Relaxed point defects in Pt2AsP3 (P21)

Each is one defect in a periodic cell, named by the atoms that it adds and removes. Nearby atoms may have rearranged, and its site needn't be the most stable one. Unless it was free, the lattice is the bulk crystal's, which may come from another functional.

One Pt vacancy (As8P24Pt15, charge +2, atomic moments summing to 1.2 μB), loosely relaxed in r2SCAN:
47
Lattice="-5.7574 5.796 -5.77 -5.7574 -5.796 -5.77 -5.8361 5.796 5.8285" pbc="T T T"
P -10.882 -0.619 -10.709
P -11.051 3.586 -7.885
P -9.342 0.638 -7.815
Pt -11.513 0.01 -7.194
P -12.179 2.264 -6.56
As -8 -0.659 -6.527
As -9.336 2.189 -5.062
P -5.139 -0.632 -4.94
P -10.925 5.149 -4.921
Pt -5.836 -2.889 -4.323
Pt -11.622 2.916 -4.303
Pt -5.839 2.918 -4.296
Pt -8.667 5.708 -4.268
Pt -8.683 -0.043 -4.242
Pt -14.463 5.79 -4.186
P -8.034 -2.252 -3.651
P -6.433 0.636 -3.659
P -12.208 0.656 -3.654
P -8.058 3.519 -3.672
P -6.42 6.43 -3.678
P -13.814 3.579 -3.586
P -12.203 6.444 -3.644
P -3.54 0.627 -2.106
P -9.344 0.672 -2.075
P -5.155 3.534 -2.051
P -9.324 6.459 -2.098
P -10.914 9.376 -2.079
P -10.95 3.537 -2.047
Pt -2.884 2.841 -1.495
Pt -8.7 2.871 -1.463
Pt -8.67 8.671 -1.478
Pt -11.532 0.015 -1.413
Pt -5.755 0.027 -1.422
Pt -11.522 5.828 -1.397
As -2.195 -0.801 -0.895
P -12.231 2.252 -0.777
P -6.445 2.265 -0.781
As -8.04 5.138 -0.756
As -8.038 -0.639 -0.739
P -11.887 8.043 -0.671
As -3.569 2.206 0.798
As -9.337 8.053 0.837
As -9.357 2.265 0.917
P -5.175 5.157 0.854
Pt -5.856 2.915 1.493
Pt -8.719 5.788 1.546
P -8.019 3.652 2.157

One Pt vacancy (As8P24Pt15, charge +4), relaxed in r2SCAN:
47
Lattice="-5.7574 5.796 -5.77 -5.7574 -5.796 -5.77 -5.8361 5.796 5.8285" pbc="T T T"
P -10.881 -0.614 -10.706
P -11.321 3.601 -7.924
P -9.363 0.635 -7.781
Pt -11.52 0.005 -7.189
As -7.982 -0.665 -6.522
P -12.2 2.218 -6.518
As -9.35 2.153 -5.025
P -5.116 -0.63 -4.948
P -10.924 5.151 -4.917
Pt -5.822 -2.89 -4.329
Pt -11.622 2.921 -4.304
Pt -5.826 2.924 -4.285
Pt -8.676 5.703 -4.263
Pt -8.673 -0.053 -4.24
Pt -14.464 5.824 -4.165
P -8.044 -2.242 -3.658
P -6.427 0.641 -3.669
P -8.039 3.524 -3.678
P -6.429 6.426 -3.686
P -12.201 0.659 -3.646
P -13.808 3.613 -3.585
P -12.199 6.455 -3.641
P -3.528 0.639 -2.112
P -9.352 0.688 -2.079
P -9.319 6.456 -2.1
P -10.935 9.39 -2.083
P -10.937 3.54 -2.049
P -5.143 3.535 -2.046
Pt -2.877 2.847 -1.503
Pt -8.686 2.867 -1.477
Pt -8.684 8.668 -1.482
Pt -11.532 0.016 -1.408
Pt -5.76 -0.001 -1.43
Pt -11.505 5.824 -1.395
As -2.191 -0.814 -0.915
P -12.225 2.248 -0.782
P -6.434 2.258 -0.783
As -8.036 5.123 -0.761
As -8.059 -0.634 -0.729
P -11.778 8.011 -0.644
As -3.562 2.187 0.784
As -9.333 8.056 0.838
As -9.343 2.279 0.894
P -5.168 5.151 0.857
Pt -5.84 2.914 1.497
Pt -8.706 5.801 1.548
P -7.99 3.685 2.123

One Pt vacancy (As8P24Pt15, charge -2), loosely relaxed in r2SCAN:
47
Lattice="-5.7574 5.796 -5.77 -5.7574 -5.796 -5.77 -5.8361 5.796 5.8285" pbc="T T T"
P -10.886 -0.631 -10.712
P -10.883 3.569 -7.875
P -9.309 0.741 -7.812
Pt -11.504 0.012 -7.196
As -7.995 -0.646 -6.56
P -12.169 2.309 -6.614
As -9.264 2.238 -5.216
P -5.132 -0.637 -4.945
P -10.928 5.16 -4.938
Pt -5.844 -2.887 -4.321
Pt -8.669 -0.025 -4.259
Pt -11.595 2.913 -4.324
Pt -5.781 2.914 -4.294
Pt -8.669 5.738 -4.263
Pt -14.466 5.783 -4.189
P -12.196 0.648 -3.654
P -6.41 0.647 -3.674
P -8.029 3.511 -3.717
P -6.415 6.428 -3.679
P -8.02 -2.246 -3.634
P -13.795 3.558 -3.602
P -12.199 6.436 -3.623
P -3.544 0.643 -2.09
P -9.351 0.666 -2.093
P -10.939 3.51 -2.07
P -9.333 6.444 -2.07
P -5.144 3.548 -2.045
P -10.961 9.284 -1.984
Pt -8.686 2.867 -1.473
Pt -2.882 2.858 -1.498
Pt -8.682 8.664 -1.475
Pt -11.544 -0.002 -1.407
Pt -5.77 0.034 -1.438
Pt -11.514 5.783 -1.39
As -2.245 -0.818 -0.867
As -8.044 -0.64 -0.753
P -12.226 2.239 -0.784
P -6.434 2.287 -0.766
As -8.025 5.134 -0.737
P -12.237 8.021 -0.712
As -3.572 2.238 0.804
As -9.352 8.053 0.828
As -9.346 2.285 0.925
P -5.17 5.163 0.856
Pt -5.863 2.916 1.525
Pt -8.714 5.777 1.566
P -8.07 3.61 2.33

One Pt vacancy (As8P24Pt15, charge -4), loosely relaxed in r2SCAN:
47
Lattice="-5.7574 5.796 -5.77 -5.7574 -5.796 -5.77 -5.8361 5.796 5.8285" pbc="T T T"
P -10.886 -0.63 -10.717
P -9.335 0.774 -7.875
P -10.85 3.545 -7.867
Pt -11.509 0.001 -7.202
As -8.029 -0.612 -6.591
P -12.162 2.303 -6.604
As -7.981 4.955 -6.556
As -9.308 2.228 -5.188
P -10.927 -0.626 -4.921
P -5.129 -0.636 -4.947
P -10.92 5.162 -4.931
Pt -5.834 -2.889 -4.315
Pt -11.599 2.901 -4.291
Pt -5.788 2.918 -4.306
Pt -8.668 5.767 -4.255
Pt -8.673 -0.021 -4.246
Pt -14.47 5.759 -4.207
P -6.41 0.645 -3.674
P -8.05 3.51 -3.7
P -6.416 6.43 -3.678
P -8.01 -2.248 -3.638
P -12.2 0.635 -3.643
P -13.808 3.557 -3.605
P -12.208 6.434 -3.634
P -3.506 0.608 -2.053
P -9.34 0.665 -2.093
P -10.944 3.512 -2.059
P -5.14 3.545 -2.057
P -9.34 6.447 -2.06
P -10.968 9.292 -1.997
Pt -8.683 2.866 -1.47
Pt -2.882 2.863 -1.499
Pt -8.682 8.664 -1.471
Pt -11.543 0.014 -1.395
Pt -5.76 0.022 -1.436
Pt -11.526 5.794 -1.39
As -8.036 -0.646 -0.761
P -12.232 2.247 -0.775
P -6.425 2.284 -0.777
As -8.038 5.138 -0.732
P -12.27 8.051 -0.727
As -3.559 2.238 0.795
As -9.362 8.051 0.83
As -9.323 2.29 0.904
Pt -5.852 2.922 1.484
Pt -8.71 5.768 1.552
P -8.036 3.596 2.321

One Pt vacancy (As8P24Pt15, charge +3, atomic moments summing to 0.6 μB), loosely relaxed in r2SCAN:
47
Lattice="-5.7574 5.796 -5.77 -5.7574 -5.796 -5.77 -5.8361 5.796 5.8285" pbc="T T T"
P -10.881 -0.618 -10.707
P -11.317 3.596 -7.919
P -9.352 0.682 -7.821
Pt -11.516 0.005 -7.193
As -7.997 -0.633 -6.543
P -12.187 2.216 -6.514
As -9.327 2.205 -5.075
P -5.122 -0.635 -4.947
P -10.925 5.149 -4.917
Pt -5.826 -2.894 -4.328
Pt -11.621 2.918 -4.297
Pt -5.825 2.92 -4.286
Pt -8.67 5.708 -4.263
Pt -8.679 -0.03 -4.246
Pt -14.468 5.801 -4.175
P -8.05 -2.229 -3.662
P -6.427 0.642 -3.669
P -8.047 3.52 -3.672
P -6.428 6.419 -3.684
P -12.199 0.655 -3.645
P -13.811 3.599 -3.583
P -12.203 6.446 -3.64
P -3.524 0.626 -2.103
P -9.345 0.685 -2.086
P -9.314 6.448 -2.101
P -10.933 9.385 -2.082
P -10.94 3.536 -2.049
P -5.146 3.536 -2.048
Pt -8.688 2.869 -1.47
Pt -2.884 2.853 -1.501
Pt -8.679 8.667 -1.485
Pt -11.529 0.011 -1.406
Pt -5.76 -0.001 -1.43
Pt -11.505 5.822 -1.396
As -2.199 -0.813 -0.882
P -12.229 2.25 -0.779
P -6.435 2.261 -0.782
As -8.061 -0.634 -0.732
As -8.034 5.125 -0.75
P -11.778 8.009 -0.643
As -3.56 2.195 0.782
As -9.326 8.041 0.837
As -9.34 2.272 0.9
P -5.168 5.157 0.851
Pt -5.84 2.909 1.5
Pt -8.704 5.786 1.553
P -8.008 3.652 2.172

One Pt vacancy (As8P24Pt15, charge +1, atomic moments summing to 1.8 μB), loosely relaxed in r2SCAN:
47
Lattice="-5.7574 5.796 -5.77 -5.7574 -5.796 -5.77 -5.8361 5.796 5.8285" pbc="T T T"
P -10.882 -0.626 -10.709
P -11.063 3.57 -7.884
P -9.339 0.678 -7.808
Pt -11.509 0.006 -7.19
P -12.194 2.261 -6.56
As -7.991 -0.654 -6.536
As -9.324 2.192 -5.092
P -5.126 -0.631 -4.949
P -10.923 5.154 -4.923
Pt -5.832 -2.893 -4.325
Pt -11.607 2.919 -4.305
Pt -5.805 2.92 -4.29
Pt -8.673 5.712 -4.258
Pt -8.672 -0.039 -4.24
Pt -14.463 5.799 -4.186
P -6.418 0.64 -3.668
P -12.199 0.658 -3.652
P -8.037 3.514 -3.691
P -6.424 6.424 -3.682
P -8.026 -2.25 -3.648
P -13.799 3.582 -3.593
P -12.203 6.441 -3.636
P -3.533 0.642 -2.11
P -9.349 0.673 -2.078
P -10.937 3.526 -2.052
P -9.334 6.459 -2.083
P -5.141 3.536 -2.049
P -10.936 9.342 -2.039
Pt -8.687 2.869 -1.469
Pt -2.881 2.852 -1.495
Pt -8.682 8.669 -1.476
Pt -11.54 0.008 -1.409
Pt -5.753 0.024 -1.427
Pt -11.52 5.797 -1.399
As -2.213 -0.824 -0.907
P -12.229 2.247 -0.778
P -6.435 2.271 -0.779
As -8.03 5.137 -0.756
As -8.041 -0.64 -0.742
P -12.051 8.029 -0.701
As -3.568 2.21 0.799
As -9.35 8.071 0.838
As -9.345 2.278 0.915
P -5.167 5.155 0.859
Pt -5.852 2.912 1.505
Pt -8.709 5.802 1.544
P -8.015 3.668 2.193

One Pt vacancy (As8P24Pt15, charge -1, atomic moments summing to 0.6 μB), loosely relaxed in r2SCAN:
47
Lattice="-5.7574 5.796 -5.77 -5.7574 -5.796 -5.77 -5.8361 5.796 5.8285" pbc="T T T"
P -10.908 3.551 -7.86
P -9.307 0.741 -7.828
Pt -11.501 0.015 -7.196
As -8.001 -0.643 -6.559
P -12.183 2.285 -6.585
As -9.285 2.249 -5.168
P -5.133 -0.636 -4.946
P -10.928 5.156 -4.93
P -5.129 5.163 -4.941
Pt -5.83 -2.887 -4.315
Pt -8.673 -0.025 -4.257
Pt -11.602 2.912 -4.312
Pt -5.798 2.909 -4.299
Pt -8.669 5.733 -4.262
Pt -14.469 5.784 -4.19
P -12.2 0.646 -3.651
P -6.412 0.64 -3.671
P -8.034 3.517 -3.7
P -6.416 6.428 -3.677
P -8.02 -2.243 -3.637
P -13.801 3.561 -3.599
P -12.202 6.436 -3.631
P -3.538 0.638 -2.093
P -9.348 0.665 -2.091
P -10.942 3.521 -2.059
P -5.146 3.545 -2.053
P -9.336 6.447 -2.077
P -10.944 9.316 -2.018
Pt -8.688 2.868 -1.472
Pt -2.884 2.856 -1.499
Pt -8.683 8.665 -1.475
Pt -11.541 0 -1.404
Pt -5.754 0.025 -1.432
Pt -11.527 5.797 -1.395
As -2.242 -0.82 -0.856
P -12.226 2.245 -0.776
P -6.436 2.277 -0.776
As -8.039 -0.642 -0.749
As -8.026 5.137 -0.742
P -12.192 8.044 -0.725
As -3.566 2.233 0.799
As -9.352 8.051 0.83
As -9.344 2.278 0.911
P -5.169 5.163 0.853
Pt -5.855 2.912 1.513
Pt -8.711 5.776 1.562
P -8.056 3.601 2.288

One Pt vacancy (As8P24Pt15, charge -3, atomic moments summing to 0.7 μB), loosely relaxed in r2SCAN:
47
Lattice="-5.7574 5.796 -5.77 -5.7574 -5.796 -5.77 -5.8361 5.796 5.8285" pbc="T T T"
P -10.887 -0.631 -10.715
P -10.867 3.558 -7.869
P -9.318 0.757 -7.846
Pt -11.505 0.007 -7.198
As -8.011 -0.627 -6.576
P -12.164 2.306 -6.608
As -9.286 2.235 -5.197
P -5.132 -0.637 -4.945
P -10.924 5.16 -4.935
Pt -5.84 -2.889 -4.315
Pt -8.673 -0.023 -4.253
Pt -11.593 2.907 -4.307
Pt -5.785 2.915 -4.301
Pt -8.668 5.751 -4.259
Pt -14.468 5.767 -4.198
P -6.412 0.646 -3.674
P -8.039 3.51 -3.705
P -6.415 6.428 -3.678
P -8.015 -2.246 -3.636
P -12.198 0.642 -3.648
P -13.799 3.555 -3.604
P -12.204 6.432 -3.627
P -3.525 0.628 -2.072
P -9.346 0.665 -2.092
P -10.942 3.513 -2.063
P -5.142 3.547 -2.052
P -9.335 6.446 -2.066
P -10.964 9.29 -1.989
Pt -8.685 2.867 -1.47
Pt -2.882 2.861 -1.499
Pt -8.681 8.664 -1.473
Pt -11.545 0.007 -1.401
Pt -5.765 0.029 -1.438
Pt -11.517 5.791 -1.388
As -2.237 -0.825 -0.828
As -8.039 -0.643 -0.757
P -12.229 2.244 -0.778
P -6.429 2.286 -0.771
As -8.031 5.137 -0.735
P -12.254 8.036 -0.722
As -3.565 2.238 0.8
As -9.357 8.052 0.829
As -9.338 2.282 0.911
P -5.171 5.165 0.852
Pt -5.857 2.916 1.507
Pt -8.713 5.773 1.56
P -8.054 3.602 2.311

One As vacancy (As7P24Pt16, charge -3, atomic moments summing to 1.4 μB), loosely relaxed in r2SCAN:
47
Lattice="-5.7574 5.796 -5.77 -5.7574 -5.796 -5.77 -5.8361 5.796 5.8285" pbc="T T T"
P -10.848 -0.589 -10.726
P -12.132 0.656 -9.457
P -9.316 0.678 -7.936
P -10.899 3.534 -7.871
Pt -8.653 2.859 -7.285
Pt -11.5 0.015 -7.203
As -8.006 -0.636 -6.56
P -12.178 2.274 -6.566
P -5.115 -0.668 -4.957
As -9.31 2.248 -4.976
P -10.917 5.164 -4.917
Pt -5.821 -2.874 -4.314
Pt -11.588 2.893 -4.277
Pt -5.803 2.926 -4.338
Pt -8.652 5.77 -4.259
Pt -8.685 -0.016 -4.226
Pt -14.451 5.742 -4.208
P -6.404 0.636 -3.691
P -7.98 3.58 -3.665
P -12.224 6.44 -3.656
P -8.027 -2.222 -3.625
P -13.776 3.532 -3.591
P -3.534 0.643 -2.11
P -5.143 3.523 -2.065
P -9.331 6.446 -2.072
P -10.958 9.343 -2.061
P -9.334 0.695 -2.03
P -10.911 3.527 -2.016
Pt -2.865 2.849 -1.494
Pt -8.652 2.873 -1.504
Pt -8.693 8.671 -1.467
Pt -11.538 0.021 -1.4
Pt -5.74 0.01 -1.435
Pt -11.54 5.813 -1.409
As -2.225 -0.675 -0.8
P -6.456 2.262 -0.781
P -12.231 8.073 -0.788
As -8.031 -0.634 -0.725
P -12.178 2.27 -0.734
As -8.029 5.116 -0.731
As -3.551 2.263 0.815
As -9.346 8.051 0.841
P -5.187 5.16 0.858
Pt -5.854 2.911 1.477
Pt -8.714 5.76 1.555
P -8.252 3.357 1.975
P -6.457 6.416 2.13

One As vacancy (As7P24Pt16, charge -2, atomic moments summing to 0.7 μB), loosely relaxed in r2SCAN:
47
Lattice="-5.7574 5.796 -5.77 -5.7574 -5.796 -5.77 -5.8361 5.796 5.8285" pbc="T T T"
P -10.861 -0.594 -10.727
P -12.136 0.645 -9.449
P -9.323 0.679 -7.916
P -10.9 3.54 -7.849
Pt -8.657 2.862 -7.29
Pt -11.501 0.01 -7.199
As -8 -0.634 -6.559
P -12.178 2.266 -6.564
P -5.111 -0.657 -4.957
As -9.319 2.244 -4.974
P -10.915 5.167 -4.918
Pt -5.821 -2.879 -4.295
Pt -11.594 2.904 -4.281
Pt -5.804 2.923 -4.337
Pt -8.653 5.764 -4.253
Pt -8.67 -0.017 -4.232
Pt -14.459 5.747 -4.198
P -6.399 0.636 -3.686
P -7.983 3.573 -3.667
P -8.021 -2.237 -3.641
P -13.781 3.541 -3.608
P -12.216 6.444 -3.65
P -3.536 0.648 -2.113
P -5.142 3.53 -2.064
P -9.33 6.446 -2.07
P -10.958 9.342 -2.062
P -9.331 0.691 -2.038
P -10.907 3.531 -2.021
Pt -8.649 2.876 -1.502
Pt -2.861 2.86 -1.503
Pt -8.677 8.668 -1.472
Pt -11.535 0.019 -1.4
Pt -5.741 0.012 -1.431
Pt -11.54 5.81 -1.41
As -2.224 -0.673 -0.8
P -6.447 2.26 -0.783
P -12.234 8.072 -0.787
As -8.029 -0.635 -0.721
P -12.176 2.269 -0.742
As -8.024 5.119 -0.73
As -3.549 2.251 0.807
As -9.354 8.057 0.832
P -5.183 5.163 0.86
Pt -5.856 2.917 1.478
Pt -8.71 5.765 1.556
P -8.282 3.343 1.96
P -6.456 6.417 2.133

One As vacancy (As7P24Pt16, charge -4, atomic moments summing to 0.7 μB), loosely relaxed in r2SCAN:
47
Lattice="-5.7574 5.796 -5.77 -5.7574 -5.796 -5.77 -5.8361 5.796 5.8285" pbc="T T T"
P -10.849 -0.585 -10.724
P -12.131 0.652 -9.457
P -9.322 0.68 -7.939
P -10.902 3.529 -7.873
Pt -8.65 2.862 -7.306
Pt -11.503 0.01 -7.2
As -8.015 -0.634 -6.558
P -12.175 2.273 -6.563
P -5.117 -0.669 -4.954
As -9.304 2.261 -4.989
P -10.92 5.166 -4.911
Pt -5.797 2.932 -4.352
Pt -5.832 -2.884 -4.311
Pt -11.582 2.895 -4.272
Pt -8.653 5.768 -4.263
Pt -8.685 0 -4.221
Pt -14.465 5.727 -4.192
P -6.402 0.639 -3.691
P -7.974 3.579 -3.67
P -12.233 6.446 -3.66
P -8.03 -2.211 -3.619
P -13.767 3.528 -3.582
P -3.542 0.643 -2.11
P -5.142 3.518 -2.07
P -9.329 6.438 -2.071
P -10.954 9.338 -2.064
P -9.332 0.713 -2.016
P -10.896 3.518 -2.006
Pt -2.866 2.844 -1.489
Pt -8.639 2.876 -1.511
Pt -8.687 8.67 -1.464
Pt -11.537 0.019 -1.399
Pt -5.748 0.003 -1.432
Pt -11.545 5.805 -1.413
As -2.23 -0.673 -0.806
P -6.462 2.262 -0.78
P -12.23 8.071 -0.794
As -8.042 -0.63 -0.711
P -12.178 2.267 -0.729
As -8.032 5.105 -0.721
As -3.545 2.267 0.827
As -9.338 8.052 0.85
P -5.183 5.171 0.859
Pt -5.848 2.913 1.465
Pt -8.706 5.767 1.555
P -8.26 3.348 1.929
P -6.454 6.417 2.129

One P vacancy (As8P23Pt16, charge +3), loosely relaxed in r2SCAN:
47
Lattice="-5.7574 5.796 -5.77 -5.7574 -5.796 -5.77 -5.8361 5.796 5.8285" pbc="T T T"
P -10.855 -0.64 -10.725
P -9.288 0.662 -7.847
P -10.894 3.5 -7.847
Pt -8.636 2.868 -7.27
Pt -11.508 0.028 -7.212
P -12.202 2.262 -6.55
As -7.938 -0.661 -6.547
As -9.331 2.238 -4.975
P -10.9 5.128 -4.942
Pt -5.865 -3.003 -4.274
Pt -11.615 2.89 -4.285
Pt -5.826 2.869 -4.29
Pt -8.665 5.765 -4.254
Pt -8.614 -0.024 -4.22
Pt -14.444 5.776 -4.196
P -6.427 6.372 -3.676
P -12.21 6.465 -3.727
P -8.015 -2.281 -3.617
P -12.13 0.632 -3.622
P -13.817 3.547 -3.608
P -8.04 3.562 -3.632
P -6.539 0.788 -3.535
P -3.497 0.673 -2.097
P -5.125 3.555 -2.072
P -9.358 6.471 -2.114
P -9.332 0.674 -2.047
P -10.957 3.556 -2.025
P -10.935 9.346 -2.04
Pt -11.564 5.856 -1.55
Pt -5.716 -0.011 -1.505
Pt -8.696 2.884 -1.468
Pt -2.879 2.87 -1.499
Pt -8.696 8.664 -1.469
Pt -11.531 0.004 -1.406
As -2.218 -0.665 -0.769
P -12.238 2.248 -0.755
P -6.438 2.283 -0.814
P -12.239 8.048 -0.811
As -8.007 -0.658 -0.737
As -8.083 5.167 -0.735
As -3.569 2.246 0.788
As -9.391 2.303 0.847
P -5.15 5.139 0.837
As -9.367 8.019 0.831
Pt -5.838 2.902 1.481
Pt -8.575 5.79 1.612
P -8.008 3.562 2.181

One P vacancy (As8P23Pt16, charge -1), loosely relaxed in r2SCAN:
47
Lattice="-5.7574 5.796 -5.77 -5.7574 -5.796 -5.77 -5.8361 5.796 5.8285" pbc="T T T"
P -10.872 -0.617 -10.738
P -12.148 0.639 -9.464
P -9.31 0.665 -7.882
P -10.879 3.527 -7.857
Pt -11.499 0.004 -7.21
Pt -8.679 2.83 -7.231
P -12.183 2.254 -6.58
As -7.997 -0.657 -6.549
P -5.134 -0.635 -4.966
As -9.356 2.208 -4.944
P -10.929 5.148 -4.926
Pt -5.805 -2.895 -4.321
Pt -11.611 2.894 -4.27
Pt -5.826 2.914 -4.328
Pt -8.669 5.75 -4.259
Pt -8.682 -0.038 -4.22
Pt -14.454 5.776 -4.205
P -6.422 0.632 -3.68
P -8.013 3.549 -3.664
P -8.02 -2.252 -3.634
P -13.807 3.535 -3.612
P -12.207 6.437 -3.649
P -3.556 0.641 -2.123
P -9.353 0.676 -2.052
P -5.149 3.531 -2.084
P -9.339 6.426 -2.077
P -10.981 9.313 -2.073
P -10.922 3.517 -2.029
Pt -8.654 2.868 -1.481
Pt -2.883 2.858 -1.513
Pt -8.692 8.647 -1.478
Pt -11.546 -0.004 -1.411
Pt -5.748 -0.005 -1.441
Pt -11.541 5.793 -1.41
As -2.241 -0.699 -0.827
P -12.198 2.244 -0.759
P -6.422 2.24 -0.812
P -12.255 8.054 -0.798
As -8.041 -0.65 -0.742
As -8.017 5.121 -0.73
As -3.528 2.238 0.799
P -5.185 5.14 0.842
As -9.38 8.068 0.828
As -9.063 2.518 1
Pt -5.836 2.865 1.44
Pt -8.756 5.784 1.536
P -6.475 6.385 2.124

One P vacancy (As8P23Pt16, charge -2, atomic moments summing to 0.7 μB), loosely relaxed in r2SCAN:
47
Lattice="-5.7574 5.796 -5.77 -5.7574 -5.796 -5.77 -5.8361 5.796 5.8285" pbc="T T T"
P -9.268 0.641 -7.903
P -10.901 3.548 -7.826
Pt -8.64 2.856 -7.283
Pt -11.479 0.018 -7.203
As -7.96 -0.653 -6.557
P -12.183 2.27 -6.562
As -9.337 2.256 -4.983
P -5.177 5.152 -4.967
P -5.112 -0.663 -4.913
P -10.905 -0.594 -4.933
P -11.094 5.328 -4.811
Pt -5.801 -2.885 -4.303
Pt -11.624 2.911 -4.29
Pt -5.838 2.895 -4.336
Pt -8.663 -0.025 -4.245
Pt -14.534 5.735 -4.238
Pt -8.67 5.759 -4.24
P -6.415 0.639 -3.675
P -8.032 3.553 -3.655
P -6.403 6.426 -3.687
P -8.001 -2.245 -3.644
P -13.807 3.579 -3.614
P -3.557 0.643 -2.095
P -9.339 0.652 -2.074
P -5.157 3.521 -2.075
P -10.942 3.558 -2.056
P -9.376 6.453 -2.093
P -10.944 9.325 -2.065
Pt -8.684 2.869 -1.478
Pt -2.888 2.861 -1.505
Pt -8.683 8.664 -1.478
Pt -11.548 0.007 -1.409
Pt -5.751 0.012 -1.437
Pt -11.49 5.78 -1.333
As -2.247 -0.665 -0.766
P -12.218 2.268 -0.777
P -6.434 2.255 -0.765
As -8.032 5.153 -0.761
P -12.214 8.017 -0.815
As -8.026 -0.657 -0.733
As -9.345 2.231 0.829
As -3.573 2.245 0.798
As -9.368 8.042 0.836
Pt -5.826 2.974 1.466
Pt -8.713 5.754 1.57
P -6.443 6.423 2.12
P -8.03 3.526 2.156

One P vacancy (As8P23Pt16, charge -4, atomic moments summing to 0.7 μB), loosely relaxed in r2SCAN:
47
Lattice="-5.7574 5.796 -5.77 -5.7574 -5.796 -5.77 -5.8361 5.796 5.8285" pbc="T T T"
P -9.271 0.649 -7.912
P -10.909 3.553 -7.818
Pt -8.647 2.86 -7.282
Pt -11.483 0.044 -7.216
As -7.951 -0.647 -6.576
P -12.185 2.276 -6.561
P -10.889 -0.58 -4.961
As -9.334 2.257 -4.978
P -5.185 5.134 -4.986
P -5.105 -0.66 -4.908
P -11.076 5.302 -4.767
Pt -5.8 -2.881 -4.292
Pt -8.644 -0.012 -4.259
Pt -11.616 2.898 -4.283
Pt -5.84 2.877 -4.34
Pt -14.551 5.736 -4.228
Pt -8.657 5.761 -4.231
P -8.012 -2.245 -3.66
P -12.189 0.635 -3.67
P -6.397 0.627 -3.655
P -8.028 3.546 -3.65
P -6.399 6.418 -3.707
P -13.809 3.588 -3.615
P -9.334 0.643 -2.083
P -3.558 0.642 -2.088
P -5.17 3.526 -2.065
P -10.949 3.573 -2.064
P -9.392 6.445 -2.099
P -10.961 9.311 -2.088
Pt -8.683 2.866 -1.479
Pt -2.893 2.861 -1.5
Pt -8.688 8.666 -1.487
Pt -11.551 0.005 -1.421
Pt -5.748 0.011 -1.417
Pt -11.476 5.773 -1.332
As -2.242 -0.663 -0.765
P -12.216 2.276 -0.777
As -8.028 5.164 -0.755
P -12.212 7.997 -0.83
As -8.029 -0.654 -0.717
P -6.437 2.255 -0.736
As -9.339 2.23 0.836
As -3.603 2.236 0.807
As -9.366 8.037 0.837
Pt -5.846 3.011 1.451
Pt -8.708 5.746 1.588
P -8.024 3.521 2.159

One interstitial Pt atom (As8P24Pt17, charge +2), loosely relaxed in r2SCAN:
49
Lattice="-5.7574 5.796 -5.77 -5.7574 -5.796 -5.77 -5.8361 5.796 5.8285" pbc="T T T"
P -10.91 -0.609 -10.69
P -9.321 0.656 -7.823
P -10.909 3.458 -7.826
Pt -11.523 0.008 -7.17
Pt -8.657 2.848 -7.233
As -7.994 -0.674 -6.517
P -12.212 2.218 -6.53
As -9.363 2.213 -4.963
P -5.112 -0.659 -4.932
P -10.908 5.122 -4.9
Pt -5.821 2.938 -4.359
Pt -5.849 -2.888 -4.291
Pt -11.631 2.902 -4.268
Pt -8.7 -0.052 -4.232
Pt -8.697 5.787 -4.234
Pt -14.552 5.71 -4.123
P -6.452 0.6 -3.726
P -8.047 3.59 -3.724
P -8.041 -2.261 -3.63
P -13.807 3.539 -3.595
P -12.143 6.39 -3.568
P -6.454 6.451 -3.646
P -5.009 3.686 -2.187
P -9.413 0.638 -2.098
P -3.533 0.636 -2.1
P -9.356 6.435 -2.051
P -10.994 3.538 -2.018
P -10.92 9.383 -1.926
P -6.43 2.226 -1.699
Pt -8.752 2.879 -1.59
Pt -5.698 -0.123 -1.516
Pt -2.889 2.857 -1.49
Pt -11.56 0.027 -1.353
Pt -8.701 8.622 -1.445
Pt -11.544 5.797 -1.342
As -8.064 -0.711 -0.785
As -2.241 -0.659 -0.749
P -12.268 2.257 -0.728
As -8.045 5.108 -0.743
P -12.244 8.048 -0.741
Pt -7.162 1.457 0.172
As -3.629 2.263 0.817
As -9.365 2.286 0.901
P -5.181 5.161 0.91
As -9.372 8.022 0.85
Pt -8.71 5.758 1.581
Pt -5.807 3.022 1.721
P -6.471 6.457 2.164
P -8.043 3.598 2.259

One interstitial Pt atom (As8P24Pt17, charge +4), loosely relaxed in r2SCAN:
49
Lattice="-5.7574 5.796 -5.77 -5.7574 -5.796 -5.77 -5.8361 5.796 5.8285" pbc="T T T"
P -12.154 0.628 -9.508
P -9.277 0.658 -7.893
Pt -8.626 -2.899 -7.31
Pt -11.469 0.003 -7.24
Pt -8.529 2.833 -7.204
P -10.891 3.556 -6.846
As -7.968 -0.646 -6.577
P -12.331 2.086 -6.483
P -5.269 -0.66 -5.009
P -10.883 -0.646 -4.977
P -5.106 5.126 -4.999
As -9.269 2.222 -4.905
P -10.869 5.222 -4.909
Pt -5.909 -2.995 -4.543
Pt -8.664 -0.055 -4.266
Pt -11.597 2.896 -4.272
Pt -5.791 2.902 -4.344
Pt -8.633 5.78 -4.266
Pt -14.466 5.749 -4.248
P -8.001 -2.249 -3.667
P -12.16 0.641 -3.698
P -6.466 0.674 -3.696
P -7.96 3.589 -3.653
P -12.235 6.45 -3.679
P -13.777 3.569 -3.624
Pt -4.384 -1.502 -2.993
P -9.339 0.666 -2.122
P -3.508 0.706 -2.103
P -10.913 3.558 -2.084
P -5.116 3.568 -2.106
P -9.324 6.464 -2.12
P -10.914 9.355 -2.088
Pt -11.517 0.009 -1.466
Pt -8.671 2.879 -1.522
Pt -11.518 5.826 -1.473
Pt -8.679 8.666 -1.508
Pt -5.785 0.156 -1.416
P -12.246 2.219 -0.894
As -8.042 -0.628 -0.774
As -2.158 -0.629 -0.769
P -6.442 2.331 -0.835
As -8.013 5.137 -0.793
P -12.155 8.041 -0.793
As -9.402 2.16 0.716
As -3.544 2.258 0.77
As -9.341 8.076 0.8
Pt -5.845 2.911 1.435
Pt -8.596 5.845 1.489
P -8.1 3.436 2.138
